Relaxed point defects in NbS3ClSe2W2 (R3m)

Each is one defect in a periodic cell, named by the atoms that it adds and removes. Nearby atoms may have rearranged, and its site needn't be the most stable one. Unless it was free, the lattice is the bulk crystal's, which may come from another functional.

One Nb vacancy (Cl9Nb8S27Se18W18, charge -1, atomic moments summing to 1.6 μB), loosely relaxed in r2SCAN+rVV10:
80
Lattice="-4.8678 -8.4313 0 4.8678 -8.4313 0 1.6226 -4.684 19.0879" pbc="T T T"
Nb 0.009 -11.278 0.038
Nb -1.619 -8.407 0.046
Nb 0.002 -5.631 0.01
Nb 1.577 -2.819 0.044
Nb 1.622 -8.394 0.051
Nb -3.191 -5.695 0.069
Nb 3.185 -5.683 0.067
Nb -1.557 -2.816 0.053
S 0.005 -1.812 1.53
S 0.001 -13.171 1.608
S -1.638 -10.312 1.603
S 1.65 -10.307 1.605
S -3.243 -7.509 1.567
S -0.005 -7.492 1.616
S 3.233 -7.497 1.571
S -1.603 -4.684 1.585
S 1.598 -4.679 1.596
Se -0.001 -16.86 4.688
Se -1.625 -14.053 4.684
Se 1.624 -14.053 4.684
Se -3.249 -11.239 4.685
Se 0 -11.241 4.684
Se 3.249 -11.24 4.685
Se -1.626 -8.428 4.685
Se 1.625 -8.427 4.685
Se -0.001 -5.618 4.687
W 1.621 -15.918 6.383
W -0.002 -13.108 6.379
W 3.243 -13.107 6.382
W -1.625 -10.296 6.379
W 1.622 -10.296 6.378
W 4.866 -10.296 6.383
W -0.002 -7.487 6.381
W 3.243 -7.486 6.383
W 1.621 -4.675 6.382
S 0 -16.858 7.907
S -1.622 -14.047 7.904
S 1.622 -14.048 7.904
S -3.244 -11.238 7.904
S 0 -11.238 7.9
S 3.244 -11.237 7.904
S -1.622 -8.429 7.904
S 1.621 -8.429 7.904
S 0 -5.618 7.904
Se 1.622 -15.921 11.085
Se -0.001 -13.11 11.086
Se 3.245 -13.11 11.086
Se -1.623 -10.301 11.086
Se 1.622 -10.3 11.088
Se 4.867 -10.301 11.086
Se 0 -7.489 11.086
Se 3.244 -7.489 11.086
Se 1.622 -4.679 11.086
W 0.001 -16.864 12.777
W -1.623 -14.053 12.779
W 1.623 -14.054 12.777
W -3.244 -11.244 12.779
W 0 -11.244 12.781
W 3.247 -11.244 12.781
W -1.622 -8.433 12.777
W 1.623 -8.432 12.781
W 0.002 -5.622 12.78
S 1.622 -15.923 14.302
S 0 -13.114 14.301
S 3.244 -13.114 14.301
S -1.624 -10.3 14.302
S 1.622 -10.301 14.303
S 4.869 -10.3 14.302
S -0.002 -7.491 14.301
S 3.246 -7.49 14.301
S 1.622 -4.679 14.304
Cl 0.002 -15.001 17.435
Cl 3.258 -14.995 17.441
Cl -1.595 -12.183 17.434
Cl 1.621 -12.186 17.401
Cl 4.84 -12.177 17.442
Cl -0.003 -9.361 17.405
Cl 3.243 -9.36 17.398
Cl 1.627 -6.571 17.409
Cl 1.623 -17.847 17.452

One Nb vacancy (Cl9Nb8S27Se18W18, charge -3), relaxed in r2SCAN+rVV10:
80
Lattice="-4.8678 -8.4313 0 4.8678 -8.4313 0 1.6226 -4.684 19.0879" pbc="T T T"
Nb 0.011 -11.272 0.092
Nb -1.599 -8.405 0.102
Nb 1.602 -8.392 0.111
Nb -3.204 -5.674 0.118
Nb 3.193 -5.657 0.119
Nb 0.002 -5.634 0.084
Nb -1.569 -2.83 0.099
Nb 1.593 -2.84 0.094
S 0.005 -1.809 1.549
S -3.227 -7.496 1.625
S 3.206 -7.477 1.641
S -0.002 -13.16 1.669
S -1.635 -10.302 1.653
S 1.648 -10.297 1.656
S -0.005 -7.478 1.698
S -1.611 -4.685 1.656
S 1.601 -4.682 1.675
Se -1.622 -14.055 4.647
Se 1.624 -14.056 4.647
Se -3.251 -11.244 4.649
Se 0 -11.245 4.649
Se -1.623 -8.429 4.646
Se 1.624 -8.43 4.648
Se 0 -16.866 4.661
Se 3.253 -11.244 4.651
Se 0 -5.615 4.652
W -1.629 -10.297 6.35
W -0.001 -7.494 6.349
W 1.631 -15.918 6.355
W 0.001 -13.119 6.353
W 3.232 -13.108 6.358
W 1.626 -10.298 6.35
W 4.87 -10.307 6.361
W 3.236 -7.486 6.355
W 1.635 -4.677 6.356
S 0.001 -16.861 7.877
S -1.618 -14.052 7.881
S 1.62 -14.054 7.88
S -3.241 -11.242 7.88
S 0 -11.242 7.87
S 3.243 -11.24 7.879
S -1.617 -8.432 7.877
S 1.619 -8.433 7.876
S 0.001 -5.621 7.872
Se 1.623 -15.924 11.061
Se -0.002 -13.106 11.054
Se 3.238 -13.11 11.063
Se -1.627 -10.302 11.061
Se 1.623 -10.301 11.065
Se 4.867 -10.302 11.061
Se 0 -7.49 11.06
Se 3.241 -7.494 11.063
Se 1.625 -4.679 11.068
W -0.002 -16.87 12.759
W -1.607 -14.052 12.761
W 1.609 -14.047 12.759
W -3.249 -11.239 12.762
W -0.003 -11.248 12.762
W 3.253 -11.243 12.764
W -1.612 -8.432 12.761
W 1.616 -8.428 12.765
W -0.004 -5.628 12.764
S 1.623 -15.923 14.284
S 0.001 -13.109 14.295
S 3.238 -13.114 14.286
S -1.625 -10.3 14.287
S 1.624 -10.301 14.287
S 4.868 -10.301 14.291
S -0.001 -7.491 14.292
S 3.245 -7.492 14.285
S 1.626 -4.681 14.284
Cl 1.621 -12.179 17.438
Cl -0.01 -9.364 17.426
Cl 3.245 -9.365 17.419
Cl 1.63 -6.591 17.442
Cl 1.621 -17.834 17.473
Cl 0.009 -14.994 17.476
Cl 3.252 -14.986 17.481
Cl -1.59 -12.185 17.481
Cl 4.838 -12.177 17.497

One Nb vacancy (Cl9Nb8S27Se18W18, charge -2, atomic moments summing to 0.8 μB), relaxed in r2SCAN+rVV10:
80
Lattice="-4.8678 -8.4313 0 4.8678 -8.4313 0 1.6226 -4.684 19.0879" pbc="T T T"
Nb 0.008 -11.269 0.092
Nb -1.609 -8.414 0.101
Nb 1.607 -8.399 0.112
Nb -3.183 -5.669 0.116
Nb 3.199 -5.669 0.131
Nb -0.007 -5.628 0.074
Nb -1.566 -2.839 0.09
Nb 1.594 -2.823 0.084
S -0.004 -1.801 1.549
S -3.235 -7.495 1.625
S 0.006 -13.163 1.666
S -1.634 -10.305 1.658
S 1.652 -10.305 1.658
S -0.007 -7.48 1.687
S 3.202 -7.476 1.664
S -1.599 -4.683 1.668
S 1.596 -4.674 1.66
Se 0 -16.864 4.663
Se -1.624 -14.055 4.657
Se 1.625 -14.056 4.657
Se -3.251 -11.241 4.658
Se 0 -11.243 4.658
Se 3.251 -11.243 4.658
Se -1.626 -8.43 4.655
Se 1.625 -8.43 4.656
Se 0 -5.618 4.659
W 1.624 -15.919 6.36
W -0.001 -13.112 6.357
W 3.24 -13.109 6.36
W -1.626 -10.298 6.356
W 1.623 -10.298 6.355
W 4.867 -10.3 6.363
W -0.002 -7.491 6.355
W 3.241 -7.488 6.358
W 1.624 -4.676 6.359
S 0 -16.86 7.882
S -1.622 -14.051 7.88
S 1.621 -14.052 7.881
S -3.243 -11.24 7.881
S 0 -11.241 7.876
S 3.243 -11.241 7.881
S -1.62 -8.432 7.879
S 1.62 -8.432 7.879
S 0.001 -5.622 7.877
Se 1.622 -15.922 11.059
Se -0.001 -13.111 11.06
Se 3.244 -13.11 11.061
Se -1.623 -10.3 11.059
Se 1.621 -10.3 11.062
Se 4.867 -10.302 11.06
Se 0 -7.49 11.059
Se 3.243 -7.49 11.061
Se 1.622 -4.679 11.061
W -0.001 -16.866 12.754
W -1.622 -14.053 12.756
W 1.623 -14.054 12.754
W -3.244 -11.244 12.756
W -0.002 -11.244 12.757
W 3.248 -11.244 12.757
W -1.62 -8.433 12.755
W 1.622 -8.431 12.758
W 0.001 -5.623 12.757
S 1.622 -15.923 14.279
S 0 -13.113 14.28
S 3.244 -13.112 14.28
S -1.624 -10.3 14.281
S 1.621 -10.301 14.281
S 4.868 -10.301 14.28
S -0.002 -7.491 14.281
S 3.245 -7.49 14.28
S 1.622 -4.679 14.282
Cl 1.621 -12.184 17.444
Cl -0.003 -9.367 17.415
Cl 3.247 -9.369 17.44
Cl 1.628 -6.591 17.432
Cl 1.623 -17.84 17.484
Cl 0.011 -14.996 17.475
Cl 3.254 -14.989 17.484
Cl -1.592 -12.185 17.478
Cl 4.835 -12.178 17.491

One W vacancy (Cl9Nb9S27Se18W17, charge -2), relaxed in r2SCAN+rVV10:
80
Lattice="-4.8678 -8.4313 0 4.8678 -8.4313 0 1.6226 -4.684 19.0879" pbc="T T T"
S 0.001 -13.129 1.526
S -1.622 -10.319 1.525
S 1.623 -10.32 1.53
S -3.244 -7.508 1.524
S -0.001 -7.508 1.525
S 3.246 -7.507 1.534
S -1.622 -4.697 1.526
S 1.622 -4.698 1.526
S 0.001 -1.888 1.529
Se 0.001 -16.86 4.722
Se -1.622 -14.051 4.723
Se 1.625 -14.051 4.723
Se -3.244 -11.24 4.722
Se 0.001 -11.242 4.723
Se 3.247 -11.241 4.722
Se -1.621 -8.43 4.722
Se 1.623 -8.43 4.722
Se 0.002 -5.621 4.725
W 1.623 -15.918 6.417
W 0 -13.11 6.416
W 3.244 -13.107 6.417
W -1.623 -10.298 6.416
W 1.623 -10.298 6.416
W 4.868 -10.295 6.415
W 0 -7.489 6.418
W 3.244 -7.486 6.417
W 1.623 -4.675 6.417
S 0.001 -16.859 7.94
S -1.622 -14.05 7.943
S 1.625 -14.051 7.944
S -3.247 -11.237 7.942
S 0.001 -11.242 7.94
S 3.249 -11.237 7.943
S -1.623 -8.43 7.94
S 1.625 -8.431 7.94
S 0.001 -5.617 7.941
Se 1.698 -15.908 11.107
Se 3.274 -13.042 11.123
Se -0.006 -7.481 11.084
Se 3.156 -7.465 11.108
Se 1.583 -4.607 11.124
Se -0.005 -13.19 11.153
Se -1.637 -10.311 11.16
Se 1.641 -10.304 11.162
Se 4.871 -10.01 11.375
W -1.733 -14.107 12.794
W 1.723 -14.111 12.794
W 0.003 -11.285 12.828
W -1.535 -8.438 12.84
W 1.531 -8.429 12.842
W -0.005 -5.605 12.804
W -3.261 -11.229 12.881
W 3.27 -11.227 12.877
S 1.717 -15.927 14.291
S -0.003 -13.236 14.272
S 3.255 -13.121 14.34
S 1.613 -10.313 14.35
S 3.135 -7.485 14.3
S 1.601 -4.69 14.343
S -1.607 -10.316 14.353
S -0.007 -7.449 14.371
S 4.871 -10.39 14.459
Cl 1.62 -17.806 17.324
Cl -0.001 -15 17.32
Cl 3.242 -14.993 17.324
Cl -1.627 -12.186 17.323
Cl 1.624 -12.186 17.323
Cl 4.866 -12.181 17.324
Cl -0.001 -9.371 17.325
Cl 3.245 -9.374 17.323
Cl 1.623 -6.562 17.325
Nb 1.624 -15.943 19.028
Nb 0.001 -13.136 19.026
Nb 3.251 -13.133 19.035
Nb -1.621 -10.32 19.028
Nb 1.624 -10.32 19.027
Nb 4.869 -10.324 19.03
Nb 0.001 -7.509 19.03
Nb 3.246 -7.511 19.027
Nb 1.619 -4.701 19.034

One W vacancy (Cl9Nb9S27Se18W17, charge -4), relaxed in r2SCAN+rVV10:
80
Lattice="-4.8678 -8.4313 0 4.8678 -8.4313 0 1.6226 -4.684 19.0879" pbc="T T T"
Nb -1.598 -14.066 0.011
Nb 1.616 -14.054 0.011
Nb -0.006 -11.259 0.007
Nb -3.235 -11.247 0.019
Nb -1.61 -8.451 0.017
Nb 1.631 -8.441 0.012
Nb -0.01 -5.641 0.026
Nb -1.614 -2.831 0.011
Nb -0.01 -0.023 0.007
S 0.011 -13.124 1.606
S -1.616 -10.315 1.607
S 1.625 -10.321 1.593
S -3.244 -7.511 1.587
S 0.003 -7.518 1.603
S 3.251 -7.509 1.597
S -1.628 -4.7 1.605
S 1.63 -4.702 1.597
S 0.001 -1.89 1.603
Se -0.074 -16.876 4.801
Se -1.593 -14.068 4.845
Se 1.615 -14.09 4.836
Se 3.237 -11.265 4.806
Se -3.232 -11.193 4.837
Se 0.005 -11.238 4.787
Se 1.592 -8.442 4.779
Se 0.001 -5.621 4.838
Se -1.644 -8.397 4.896
W 0.044 -13.067 6.505
W 3.244 -13.108 6.518
W -1.551 -10.264 6.518
W 1.61 -10.296 6.487
W 4.827 -10.274 6.496
W 3.176 -7.559 6.502
W 0.042 -7.505 6.529
W 1.634 -4.661 6.508
S -0.075 -16.871 7.989
S -1.586 -14.071 7.989
S 1.626 -14.047 7.969
S -3.24 -11.184 8
S 0.022 -11.238 8.035
S 3.242 -11.236 8.003
S -1.53 -8.458 8.046
S 1.616 -8.46 8.048
S 0.009 -5.61 8.027
Se 1.621 -15.919 10.985
Se 0.009 -13.11 10.974
Se 3.241 -13.106 10.974
Se -1.622 -10.294 10.971
Se 1.621 -10.306 10.978
Se 4.869 -10.297 10.973
Se 0.001 -7.491 10.974
Se 3.25 -7.489 10.97
Se 1.624 -4.675 10.983
W -0.01 -16.864 12.683
W -1.614 -14.055 12.683
W 1.628 -14.045 12.686
W -3.239 -11.231 12.686
W -0.012 -11.241 12.684
W 3.259 -11.242 12.687
W -1.613 -8.434 12.682
W 1.631 -8.425 12.677
W -0.003 -5.621 12.683
S 1.623 -15.921 14.203
S 0.002 -13.109 14.207
S 3.248 -13.108 14.209
S -1.623 -10.295 14.212
S 1.621 -10.297 14.2
S 4.873 -10.297 14.211
S 0.007 -7.49 14.206
S 3.243 -7.487 14.209
S 1.624 -4.677 14.203
Cl 1.617 -17.79 17.343
Cl -0.008 -14.982 17.358
Cl 3.238 -14.981 17.362
Cl -1.635 -12.177 17.358
Cl 1.622 -12.175 17.369
Cl 4.86 -12.171 17.357
Cl -0.013 -9.364 17.355
Cl 3.242 -9.365 17.379
Cl 1.623 -6.561 17.359

One W vacancy (Cl9Nb9S27Se18W17, charge -1, atomic moments summing to 0.8 μB), relaxed in r2SCAN+rVV10:
80
Lattice="-4.8678 -8.4313 0 4.8678 -8.4313 0 1.6226 -4.684 19.0879" pbc="T T T"
S 0.001 -13.132 1.541
S -1.622 -10.321 1.54
S 1.623 -10.323 1.544
S -3.243 -7.511 1.54
S -0.001 -7.511 1.54
S 3.246 -7.512 1.546
S -1.622 -4.701 1.54
S 1.623 -4.701 1.542
S 0.001 -1.892 1.544
Se 0.002 -16.859 4.722
Se -1.621 -14.049 4.724
Se 1.625 -14.049 4.724
Se -3.244 -11.239 4.724
Se 0.002 -11.24 4.724
Se 3.247 -11.239 4.724
Se -1.621 -8.429 4.723
Se 1.624 -8.429 4.723
Se 0.002 -5.618 4.725
W 1.623 -15.916 6.417
W 0 -13.107 6.418
W 3.245 -13.105 6.418
W -1.623 -10.296 6.417
W 1.623 -10.296 6.417
W 4.868 -10.294 6.417
W 0 -7.486 6.417
W 3.245 -7.485 6.417
W 1.623 -4.674 6.418
S 0.001 -16.857 7.938
S -1.622 -14.049 7.941
S 1.625 -14.049 7.942
S -3.246 -11.236 7.941
S 0.002 -11.239 7.94
S 3.249 -11.236 7.942
S -1.622 -8.428 7.939
S 1.625 -8.428 7.938
S 0.002 -5.616 7.939
Se 1.667 -15.92 11.104
Se -0.005 -13.154 11.13
Se 3.265 -13.055 11.111
Se -0.008 -7.482 11.073
Se 3.179 -7.472 11.099
Se 1.59 -4.618 11.11
Se -1.645 -10.296 11.157
Se 1.645 -10.289 11.153
Se 4.868 -10.049 11.306
W -1.693 -14.1 12.779
W 1.682 -14.104 12.78
W 0.003 -11.267 12.817
W -1.563 -8.408 12.833
W 1.559 -8.399 12.83
W -0.005 -5.61 12.784
W -3.277 -11.235 12.867
W 3.282 -11.23 12.858
S 1.701 -15.934 14.289
S -0.004 -13.198 14.275
S 3.246 -13.131 14.309
S -1.619 -10.302 14.338
S 1.624 -10.298 14.332
S 3.156 -7.494 14.289
S 1.609 -4.704 14.316
S 4.872 -10.409 14.436
S -0.005 -7.446 14.35
Cl 1.62 -17.81 17.341
Cl -0.001 -15.003 17.336
Cl 3.243 -14.998 17.34
Cl -1.625 -12.191 17.336
Cl 1.624 -12.19 17.336
Cl 4.867 -12.191 17.344
Cl -0.001 -9.377 17.339
Cl 3.247 -9.379 17.34
Cl 1.623 -6.567 17.341
Nb 1.624 -15.947 19.044
Nb 0.002 -13.138 19.041
Nb 3.249 -13.138 19.048
Nb -1.622 -10.325 19.043
Nb 1.625 -10.325 19.043
Nb 4.869 -10.328 19.045
Nb 0.001 -7.514 19.046
Nb 3.247 -7.516 19.044
Nb 1.622 -4.706 19.048

One W vacancy (Cl9Nb9S27Se18W17, charge -3, atomic moments summing to 0.8 μB), relaxed in r2SCAN+rVV10:
80
Lattice="-4.8678 -8.4313 0 4.8678 -8.4313 0 1.6226 -4.684 19.0879" pbc="T T T"
Nb -1.608 -14.07 0.001
Nb -0.002 -11.26 -0.001
Nb -1.612 -8.451 0.004
Nb 1.627 -8.444 0.001
Nb -3.248 -5.631 0.002
Nb -0.007 -5.641 0.009
Nb -1.617 -2.83 0.002
Nb 1.627 -2.821 0.006
Nb -0.008 -0.021 -0.001
S 0.006 -13.128 1.594
S -1.618 -10.318 1.593
S 1.625 -10.32 1.585
S -3.244 -7.513 1.581
S 0.002 -7.515 1.591
S 3.248 -7.511 1.586
S -1.626 -4.7 1.593
S 1.628 -4.701 1.587
S 0 -1.89 1.591
Se -0.107 -16.899 4.735
Se 1.577 -8.437 4.747
Se -1.588 -14.062 4.814
Se 1.618 -14.141 4.848
Se 3.219 -11.283 4.774
Se -3.232 -11.178 4.807
Se 0.012 -11.25 4.757
Se 0.008 -5.606 4.802
Se -1.64 -8.4 4.855
W 0.056 -13.074 6.484
W 3.252 -13.119 6.497
W 1.605 -10.3 6.456
W 4.801 -10.266 6.452
W -1.534 -10.246 6.481
W 3.171 -7.555 6.464
W 0.036 -7.475 6.499
W 1.637 -4.649 6.476
S -0.08 -16.871 7.939
S -1.586 -14.069 7.957
S 1.629 -14.024 7.98
S -3.243 -11.159 7.952
S 0.023 -11.236 8.005
S 3.235 -11.236 7.972
S -1.534 -8.451 8.01
S 1.609 -8.452 8.012
S 0.023 -5.594 8.006
Se 1.625 -15.919 11.016
Se 0.009 -13.109 11.012
Se 3.244 -13.106 11.013
Se -1.619 -10.296 11.013
Se 1.624 -10.302 11.016
Se 4.87 -10.296 11.013
Se 0.002 -7.488 11.013
Se 3.251 -7.488 11.013
Se 1.628 -4.674 11.022
W -0.001 -16.862 12.719
W -1.613 -14.052 12.72
W 1.629 -14.049 12.719
W -3.24 -11.235 12.722
W -0.002 -11.241 12.72
W 3.255 -11.241 12.721
W -1.614 -8.432 12.717
W 1.628 -8.426 12.716
W 0.001 -5.619 12.72
S 1.626 -15.92 14.239
S 0.005 -13.109 14.243
S 3.249 -13.108 14.243
S -1.62 -10.296 14.244
S 1.625 -10.296 14.238
S 4.872 -10.296 14.244
S 0.005 -7.488 14.241
S 3.247 -7.488 14.242
S 1.626 -4.677 14.24
Cl 1.62 -17.798 17.355
Cl -0.004 -14.99 17.363
Cl 3.241 -14.988 17.363
Cl -1.628 -12.182 17.361
Cl 1.622 -12.18 17.363
Cl 4.862 -12.178 17.357
Cl -0.008 -9.37 17.36
Cl 3.242 -9.37 17.375
Cl 1.621 -6.562 17.361

One interstitial Nb atom (Cl9Nb10S27Se18W18, charge +1), relaxed in r2SCAN+rVV10:
82
Lattice="-4.8678 -8.4313 0 4.8678 -8.4313 0 1.6226 -4.684 19.0879" pbc="T T T"
Nb -1.62 -8.577 0
Nb -3.165 -5.724 0.29
Nb -0.067 -5.721 0.283
S -1.621 -10.454 1.536
S 1.618 -10.343 1.463
S 3.245 -7.535 1.511
S 0.008 -1.91 1.465
S -0.05 -13.142 1.575
S 1.678 -4.711 1.579
S -3.348 -7.851 1.667
S 0.105 -7.847 1.663
S -1.616 -4.284 1.779
Nb -1.621 -6.469 2.463
Se -0.009 -16.833 4.705
Se -1.622 -14.026 4.682
Se 1.632 -14.029 4.695
Se -3.249 -11.202 4.681
Se 0.006 -11.202 4.68
Se 3.246 -11.188 4.71
Se -1.621 -8.375 4.701
Se 1.634 -8.402 4.705
Se -0.006 -5.597 4.698
W 1.613 -15.888 6.397
W -0.01 -13.065 6.373
W 3.244 -13.063 6.391
W -1.623 -10.273 6.369
W 1.616 -10.266 6.397
W 4.873 -10.266 6.397
W 0.009 -7.457 6.397
W 3.245 -7.45 6.396
W 1.633 -4.633 6.373
S -0.001 -16.828 7.92
S -1.621 -14 7.906
S 1.616 -14.008 7.899
S -3.23 -11.212 7.905
S -0.014 -11.213 7.905
S 3.246 -11.206 7.919
S -1.622 -8.405 7.901
S 1.625 -8.397 7.92
S 0.009 -5.576 7.899
Se 1.619 -15.908 11.05
Se 1.618 -10.287 11.049
Se 4.864 -10.288 11.049
Se -0.004 -13.097 11.05
Se 3.242 -13.099 11.052
Se -1.627 -10.286 11.05
Se -0.005 -7.475 11.053
Se 3.241 -7.476 11.05
Se 1.618 -4.667 11.053
W -0.002 -16.853 12.741
W -1.624 -14.041 12.743
W 1.618 -14.041 12.742
W -3.246 -11.23 12.742
W -0.003 -11.23 12.741
W 3.241 -11.23 12.741
W -1.626 -8.422 12.742
W 1.62 -8.422 12.742
W -0.003 -5.61 12.748
S 1.617 -15.909 14.258
S -0.004 -13.095 14.265
S 3.237 -13.096 14.263
S -1.624 -10.288 14.264
S 1.616 -10.289 14.263
S 4.863 -10.291 14.257
S -0.004 -7.483 14.264
S 3.242 -7.478 14.258
S 1.622 -4.665 14.264
Cl 1.568 -17.818 17.258
Cl -0.004 -15.002 17.29
Cl 3.228 -15.015 17.277
Cl 4.867 -12.2 17.281
Cl 3.282 -9.394 17.265
Cl 1.64 -6.582 17.278
Cl -1.605 -12.136 17.465
Cl 1.605 -12.139 17.461
Cl -0.001 -9.491 17.565
Nb 1.607 -16.008 18.992
Nb 3.291 -13.161 18.998
Nb 4.87 -10.357 19.008
Nb 3.264 -7.578 18.992
Nb 0.002 -7.478 18.971
Nb 1.578 -4.727 18.999

One interstitial Nb atom (Cl9Nb10S27Se18W18, charge +3), loosely relaxed in r2SCAN+rVV10:
82
Lattice="-4.8678 -8.4313 0 4.8678 -8.4313 0 1.6226 -4.684 19.0879" pbc="T T T"
Nb -0.005 -11.305 0.106
Nb -1.628 -8.493 0.106
Nb 1.616 -8.495 0.105
Nb -3.248 -5.683 0.107
Nb -0.008 -5.684 0.108
Nb 3.24 -5.685 0.108
Nb -1.628 -2.873 0.106
Nb 1.617 -2.875 0.108
Nb -0.005 -0.064 0.107
S -0.006 -13.174 1.685
S -1.628 -10.362 1.684
S 1.618 -10.361 1.686
S -3.249 -7.552 1.685
S -0.008 -7.552 1.686
S 3.238 -7.558 1.686
S -1.629 -4.74 1.689
S 1.616 -4.744 1.685
S -0.008 -1.931 1.686
Se -1.607 -14.175 4.624
Se -3.268 -11.365 4.627
Se 0.049 -11.365 4.626
Se 0.024 -16.943 4.688
Se 1.666 -14.171 4.704
Se 3.258 -11.35 4.69
Se -1.608 -8.565 4.674
Se 1.626 -8.51 4.688
Se -0.014 -5.74 4.706
W -0.035 -13.221 6.337
W -1.61 -10.507 6.325
W 1.683 -4.794 6.339
W 1.663 -16.035 6.399
W 3.257 -13.19 6.426
W 1.635 -10.395 6.37
W 4.878 -10.395 6.371
W -0.015 -7.603 6.401
W 3.259 -7.576 6.369
S -1.607 -8.702 7.783
S 0.01 -16.967 7.902
S -1.608 -14.154 7.895
S -3.228 -11.368 7.864
S 0.01 -11.367 7.867
S 3.258 -11.295 7.906
S 1.641 -8.536 7.901
S 1.534 -14.037 7.955
S 0.113 -5.6 7.958
Nb -1.607 -6.812 9.025
Se 1.639 -15.719 11.146
Se 0 -12.943 11.146
Se -1.626 -10.15 11.145
Se 1.618 -10.145 11.124
Se 4.868 -10.145 11.125
Se 3.243 -7.321 11.11
Se 1.618 -4.512 11.147
Se 3.242 -12.935 11.16
Se -0.019 -7.289 11.151
W -0.01 -16.706 12.805
W -1.623 -13.901 12.827
W -3.249 -11.075 12.836
W 0.002 -11.075 12.835
W 3.244 -11.06 12.83
W -1.624 -8.282 12.837
W 1.633 -8.276 12.806
W 1.627 -13.864 12.855
W -0.007 -5.431 12.856
S 1.61 -15.762 14.339
S 0.007 -7.331 14.339
S 3.243 -7.346 14.34
S -0.013 -12.943 14.361
S 3.242 -12.92 14.374
S -1.626 -10.136 14.363
S 1.623 -10.116 14.351
S 4.862 -10.115 14.351
S 1.631 -4.512 14.362
Cl 1.614 -17.85 17.492
Cl -0.009 -15.039 17.49
Cl 3.237 -15.039 17.487
Cl -1.631 -12.228 17.491
Cl 1.613 -12.227 17.489
Cl 4.861 -12.229 17.491
Cl -0.008 -9.418 17.489
Cl 3.237 -9.419 17.492
Cl 1.615 -6.608 17.49

One interstitial Nb atom (Cl9Nb10S27Se18W18, charge +5), loosely relaxed in r2SCAN+rVV10:
82
Lattice="-4.8678 -8.4313 0 4.8678 -8.4313 0 1.6226 -4.684 19.0879" pbc="T T T"
Nb 0.008 -16.864 0.079
Nb -1.617 -14.054 0.077
Nb 1.629 -14.055 0.081
Nb -3.239 -11.242 0.078
Nb 0.006 -11.243 0.078
Nb 3.252 -11.243 0.079
Nb -1.617 -8.432 0.077
Nb 1.628 -8.432 0.079
Nb 0.005 -5.623 0.081
S 0.003 -13.106 1.638
S -1.619 -10.294 1.638
S 1.627 -10.295 1.638
S -3.24 -7.487 1.641
S 0.003 -7.487 1.64
S 3.25 -7.485 1.639
S -1.619 -4.674 1.642
S 1.627 -4.675 1.637
S 0.004 -1.864 1.639
Se -1.617 -14.079 4.646
Se 0.003 -16.886 4.674
Se 1.628 -14.076 4.691
Se -3.241 -11.257 4.664
Se 0.011 -11.262 4.661
Se 3.252 -11.283 4.696
Se -1.619 -8.454 4.685
Se 1.625 -8.456 4.675
Se 0.009 -5.645 4.688
W 1.596 -15.96 6.37
W -0.045 -13.107 6.365
W 3.252 -13.143 6.406
W -1.609 -10.339 6.37
W 1.629 -10.32 6.377
W 4.868 -10.315 6.379
W 0.029 -7.529 6.369
W 3.249 -7.509 6.37
W 1.679 -4.674 6.363
S -0.013 -16.892 7.907
S -1.617 -14.077 7.901
S 1.507 -14.047 7.865
S -3.232 -11.255 7.889
S 0.004 -11.256 7.893
S 3.252 -11.253 7.904
S -1.63 -8.499 7.896
S 1.64 -8.462 7.906
S 0.131 -5.625 7.851
Nb -1.613 -6.435 9.256
Se 1.614 -10.297 11.146
Se 4.865 -10.297 11.147
Se 3.242 -7.478 11.135
Se 1.613 -15.9 11.162
Se -0.01 -13.1 11.161
Se 3.235 -13.109 11.186
Se -1.628 -10.297 11.161
Se -0.001 -7.469 11.159
Se 1.623 -4.667 11.158
W -0.02 -16.868 12.838
W 3.242 -11.216 12.844
W 1.637 -8.435 12.837
W -1.627 -14.055 12.851
W 1.596 -14.041 12.878
W -3.255 -11.232 12.852
W 0.001 -11.231 12.852
W -1.627 -8.438 12.858
W 0.021 -5.607 12.872
S 1.607 -15.927 14.369
S -0.015 -13.099 14.385
S 3.241 -13.093 14.371
S -1.628 -10.29 14.376
S 1.629 -10.282 14.373
S 4.851 -10.283 14.374
S 0.006 -7.494 14.366
S 3.24 -7.499 14.373
S 1.625 -4.668 14.384
Cl 1.627 -17.789 17.472
Cl 0.004 -14.977 17.47
Cl 3.249 -14.977 17.47
Cl -1.619 -12.166 17.472
Cl 1.626 -12.166 17.471
Cl 4.872 -12.167 17.472
Cl 0.004 -9.358 17.473
Cl 3.249 -9.357 17.473
Cl 1.627 -6.546 17.47
